Relaxed structures from a DFT study of EtCp adsorbed on Ru(10-11)

They can include metastable forms and reference structures, such as a clean host or a free molecule. Learned potentials proposed many of the starting structures, and made any amorphous part.

A slab (C7H9Ru56), relaxed in rev-vdW-DF2 with the first 28 atoms held:
72
Lattice="9.7555 0 0 -4.8777 9.4871 0 0 0 25" pbc="T T F"
Ru 3.493 0 6
Ru 8.371 1.355 6
Ru 3.493 2.711 6
Ru -1.385 4.066 6
Ru 3.493 5.421 6
Ru -1.385 6.777 6
Ru 3.493 8.132 6
Ru 0.866 0 6.343
Ru 5.743 1.355 6.343
Ru 0.866 2.711 6.343
Ru 5.744 4.066 6.343
Ru 0.866 5.421 6.343
Ru 5.744 6.777 6.343
Ru 0.866 8.132 6.343
Ru 7.241 0 8.058
Ru 2.363 1.355 8.058
Ru 7.241 2.711 8.058
Ru 2.363 4.066 8.058
Ru -2.515 5.421 8.058
Ru 2.363 6.777 8.058
Ru -2.515 8.132 8.058
Ru 4.614 0 8.401
Ru -0.264 1.355 8.401
Ru 4.614 2.711 8.401
Ru -0.264 4.066 8.401
Ru 4.614 5.421 8.401
Ru -0.264 6.777 8.401
Ru 4.614 8.132 8.401
Ru 6.089 1.36 10.142
Ru 1.222 2.721 10.147
Ru 1.224 5.433 10.139
Ru 1.225 8.132 10.13
Ru 1.226 0.006 10.152
Ru 6.106 4.076 10.158
Ru 6.108 6.781 10.179
Ru 8.352 0.001 10.484
Ru 3.47 1.355 10.49
Ru 8.352 2.715 10.489
Ru 3.483 4.086 10.494
Ru -1.406 5.425 10.487
Ru 3.482 6.775 10.474
Ru -1.404 8.135 10.487
Ru 0.125 1.389 12.136
Ru 4.999 2.685 12.139
Ru 0.143 4.082 12.142
Ru 0.117 6.78 12.145
Ru 0.133 9.483 12.146
Ru 5.037 5.391 12.21
Ru 5.018 8.175 12.163
Ru 2.374 0.078 12.428
Ru 7.208 1.352 12.41
Ru 2.337 2.713 12.419
Ru 7.269 4.004 12.437
Ru 2.322 5.411 12.46
Ru -2.473 6.794 12.525
Ru 2.314 8.153 12.45
C 3.943 6.063 14.069
C 3.92 7.552 14.053
C 5.292 8.012 14.286
C 5.319 5.623 14.357
C 6.181 6.837 14.414
H 7.381 3.484 14.464
H 3.078 8.105 14.536
H 3.11 5.505 14.561
H -4.244 8.957 14.788
H 4.931 3.606 14.992
H -2.749 6.876 15.141
C 5.572 4.456 15.287
C 7.021 4.002 15.395
H -2.039 4.824 15.612
H 7.137 3.233 16.174
H 5.233 4.772 16.294

A slab (C7H9Ru56), relaxed in rev-vdW-DF2 with the first 28 atoms held:
72
Lattice="9.7555 0 0 -4.8777 9.4871 0 0 0 25" pbc="T T F"
Ru 3.493 0 6
Ru 8.371 1.355 6
Ru 3.493 2.711 6
Ru -1.385 4.066 6
Ru 3.493 5.421 6
Ru -1.385 6.777 6
Ru 3.493 8.132 6
Ru 0.866 0 6.343
Ru 5.743 1.355 6.343
Ru 0.866 2.711 6.343
Ru 5.744 4.066 6.343
Ru 0.866 5.421 6.343
Ru 5.744 6.777 6.343
Ru 0.866 8.132 6.343
Ru 7.241 0 8.058
Ru 2.363 1.355 8.058
Ru 7.241 2.711 8.058
Ru 2.363 4.066 8.058
Ru -2.515 5.421 8.058
Ru 2.363 6.777 8.058
Ru -2.515 8.132 8.058
Ru 4.614 0 8.401
Ru -0.264 1.355 8.401
Ru 4.614 2.711 8.401
Ru -0.264 4.066 8.401
Ru 4.614 5.421 8.401
Ru -0.264 6.777 8.401
Ru 4.614 8.132 8.401
Ru 6.093 1.359 10.147
Ru 1.218 2.72 10.145
Ru 1.226 5.434 10.136
Ru 1.225 8.134 10.136
Ru 1.224 0.005 10.152
Ru 6.104 4.073 10.154
Ru 6.109 6.785 10.177
Ru 3.468 1.355 10.49
Ru 8.351 2.72 10.492
Ru 3.474 4.08 10.485
Ru -1.4 5.424 10.482
Ru 3.48 6.784 10.473
Ru -1.407 8.139 10.487
Ru 3.478 9.482 10.492
Ru 0.12 1.392 12.139
Ru 5.003 2.688 12.136
Ru 0.136 4.083 12.147
Ru 0.119 6.781 12.144
Ru 0.14 9.483 12.148
Ru 5.025 5.394 12.172
Ru 5.028 8.169 12.191
Ru 2.381 0.075 12.429
Ru 7.209 1.363 12.421
Ru 2.337 2.716 12.416
Ru 7.257 4.002 12.43
Ru 2.318 5.412 12.458
Ru -2.47 6.781 12.519
Ru 2.321 8.153 12.455
C 3.948 6.026 14.068
C 3.946 7.515 14.078
C 5.33 5.59 14.294
C 5.316 7.978 14.331
C 6.198 6.783 14.407
H 3.116 5.458 14.547
H 3.102 8.068 14.556
H 5.567 4.652 14.804
H 1.775 0.067 14.948
H 0.077 0.545 14.857
H -2.723 6.779 15.125
C -4.136 9.203 15.159
C -4.284 8.932 16.663
H 4.446 8.611 16.901
H -3.595 8.144 16.998
H 0.81 0.355 17.242

A slab (C7H9Ru56), relaxed in rev-vdW-DF2 with the first 28 atoms held:
72
Lattice="9.7555 0 0 -4.8777 9.4871 0 0 0 25" pbc="T T F"
Ru 3.493 0 6
Ru 8.371 1.355 6
Ru 3.493 2.711 6
Ru -1.385 4.066 6
Ru 3.493 5.421 6
Ru -1.385 6.777 6
Ru 3.493 8.132 6
Ru 0.866 0 6.343
Ru 5.743 1.355 6.343
Ru 0.866 2.711 6.343
Ru 5.744 4.066 6.343
Ru 0.866 5.421 6.343
Ru 5.744 6.777 6.343
Ru 0.866 8.132 6.343
Ru 7.241 0 8.058
Ru 2.363 1.355 8.058
Ru 7.241 2.711 8.058
Ru 2.363 4.066 8.058
Ru -2.515 5.421 8.058
Ru 2.363 6.777 8.058
Ru -2.515 8.132 8.058
Ru 4.614 0 8.401
Ru -0.264 1.355 8.401
Ru 4.614 2.711 8.401
Ru -0.264 4.066 8.401
Ru 4.614 5.421 8.401
Ru -0.264 6.777 8.401
Ru 4.614 8.132 8.401
Ru 6.091 1.359 10.145
Ru 1.214 2.718 10.144
Ru 1.224 5.429 10.118
Ru 1.231 8.139 10.127
Ru 1.218 0 10.158
Ru 6.098 4.077 10.159
Ru 6.103 6.78 10.178
Ru 3.468 1.356 10.486
Ru 8.349 2.721 10.486
Ru 3.475 4.085 10.49
Ru -1.402 5.422 10.479
Ru 3.477 6.784 10.493
Ru -1.404 8.139 10.479
Ru 3.482 9.478 10.497
Ru 5.028 -0.001 12.139
Ru 0.135 1.385 12.139
Ru 5.018 2.693 12.139
Ru 0.147 4.077 12.139
Ru 0.134 6.783 12.117
Ru 5.015 5.423 12.195
Ru 5.045 8.13 12.22
Ru 2.382 0.06 12.422
Ru 7.221 1.37 12.416
Ru 2.348 2.709 12.415
Ru 7.259 4.028 12.426
Ru -2.451 6.776 12.445
Ru 2.304 5.408 12.49
Ru 2.317 8.171 12.491
C 3.718 5.613 14.243
C 3.827 7.991 14.232
C 5.132 6.006 14.278
C 2.884 6.84 14.282
C 5.213 7.489 14.32
H -1.721 7.214 14.529
H 3.587 8.926 14.745
H 3.41 4.701 14.761
H 5.84 5.392 14.84
H -3.359 9.207 14.895
H 2.022 6.879 14.952
C -3.564 8.181 15.261
C -2.255 7.432 15.487
H -2.404 6.475 16.008
H -1.551 8.039 16.075
H -4.068 8.312 16.239

A slab (C7H9Ru56), relaxed in rev-vdW-DF2 with the first 28 atoms held:
72
Lattice="9.7555 0 0 -4.8777 9.4871 0 0 0 25" pbc="T T F"
Ru 3.493 0 6
Ru 8.371 1.355 6
Ru 3.493 2.711 6
Ru -1.385 4.066 6
Ru 3.493 5.421 6
Ru -1.385 6.777 6
Ru 3.493 8.132 6
Ru 0.866 0 6.343
Ru 5.743 1.355 6.343
Ru 0.866 2.711 6.343
Ru 5.744 4.066 6.343
Ru 0.866 5.421 6.343
Ru 5.744 6.777 6.343
Ru 0.866 8.132 6.343
Ru 7.241 0 8.058
Ru 2.363 1.355 8.058
Ru 7.241 2.711 8.058
Ru 2.363 4.066 8.058
Ru -2.515 5.421 8.058
Ru 2.363 6.777 8.058
Ru -2.515 8.132 8.058
Ru 4.614 0 8.401
Ru -0.264 1.355 8.401
Ru 4.614 2.711 8.401
Ru -0.264 4.066 8.401
Ru 4.614 5.421 8.401
Ru -0.264 6.777 8.401
Ru 4.614 8.132 8.401
Ru 6.104 1.368 10.138
Ru 6.105 4.067 10.134
Ru 6.092 6.782 10.148
Ru 1.217 8.142 10.148
Ru 1.227 0.007 10.153
Ru 1.23 2.718 10.175
Ru 1.226 5.427 10.155
Ru 8.351 0.013 10.484
Ru 3.477 1.359 10.483
Ru -1.396 2.716 10.473
Ru 3.472 4.068 10.488
Ru -1.402 5.422 10.488
Ru 3.467 6.776 10.49
Ru -1.405 8.143 10.494
Ru 5.014 0.019 12.15
Ru 4.999 2.714 12.145
Ru 5.016 5.416 12.145
Ru 0.12 6.811 12.141
Ru 5.001 8.111 12.137
Ru 0.153 1.333 12.174
Ru 0.145 4.104 12.173
Ru 2.374 5.493 12.429
Ru -2.546 6.785 12.422
Ru 2.336 8.136 12.419
Ru -2.5 9.426 12.432
Ru 7.201 1.346 12.459
Ru 2.404 2.719 12.521
Ru 7.198 4.086 12.454
C -0.891 1.97 14.065
C -0.914 3.458 14.064
C 0.501 1.556 14.287
C 0.459 3.92 14.298
C 1.369 2.755 14.461
H -1.756 4.01 14.544
H 8.044 1.395 14.555
H 0.742 0.622 14.805
H 0.657 4.87 14.801
H 3.903 4.116 14.896
H 3.014 1.834 15.495
C 2.375 2.727 15.606
C 3.249 3.97 15.77
H 2.647 4.884 15.894
H 1.793 2.573 16.539
H 3.887 3.874 16.661

A slab (C7H9Ru56), relaxed in rev-vdW-DF2 with the first 28 atoms held:
72
Lattice="9.7555 0 0 -4.8777 9.4871 0 0 0 25" pbc="T T F"
Ru 3.493 0 6
Ru 8.371 1.355 6
Ru 3.493 2.711 6
Ru -1.385 4.066 6
Ru 3.493 5.421 6
Ru -1.385 6.777 6
Ru 3.493 8.132 6
Ru 0.866 0 6.343
Ru 5.743 1.355 6.343
Ru 0.866 2.711 6.343
Ru 5.744 4.066 6.343
Ru 0.866 5.421 6.343
Ru 5.744 6.777 6.343
Ru 0.866 8.132 6.343
Ru 7.241 0 8.058
Ru 2.363 1.355 8.058
Ru 7.241 2.711 8.058
Ru 2.363 4.066 8.058
Ru -2.515 5.421 8.058
Ru 2.363 6.777 8.058
Ru -2.515 8.132 8.058
Ru 4.614 0 8.401
Ru -0.264 1.355 8.401
Ru 4.614 2.711 8.401
Ru -0.264 4.066 8.401
Ru 4.614 5.421 8.401
Ru -0.264 6.777 8.401
Ru 4.614 8.132 8.401
Ru 6.09 1.359 10.147
Ru 1.214 2.718 10.146
Ru 1.224 5.429 10.122
Ru 1.23 8.137 10.129
Ru 1.219 0.001 10.159
Ru 6.097 4.077 10.159
Ru 6.098 6.781 10.166
Ru 3.467 1.355 10.488
Ru 8.348 2.722 10.486
Ru 3.473 4.083 10.49
Ru -1.403 5.427 10.483
Ru 3.473 6.783 10.489
Ru -1.404 8.136 10.484
Ru 3.479 9.48 10.495
Ru 0.135 1.386 12.138
Ru 5.018 2.694 12.138
Ru 0.148 4.079 12.141
Ru 0.129 6.783 12.129
Ru 0.151 9.486 12.141
Ru 5.021 5.423 12.188
Ru 5.042 8.133 12.205
Ru 2.385 0.055 12.426
Ru 7.222 1.371 12.417
Ru 2.346 2.71 12.415
Ru 7.261 4.028 12.427
Ru -2.46 6.772 12.44
Ru 2.309 5.408 12.492
Ru 2.318 8.168 12.492
C 3.773 5.611 14.232
C 3.841 7.99 14.232
C 5.182 6.03 14.26
C 2.918 6.825 14.281
C 5.234 7.515 14.291
H 3.586 8.927 14.734
H 3.483 4.695 14.753
H 5.907 5.444 14.837
H -3.453 9.28 14.931
H 2.061 6.847 14.959
H -2.496 7.79 14.984
C -3.504 8.203 15.185
C -3.832 8.039 16.676
H 4.952 8.495 16.917
H 5.877 6.976 16.956
H -3.065 8.521 17.298
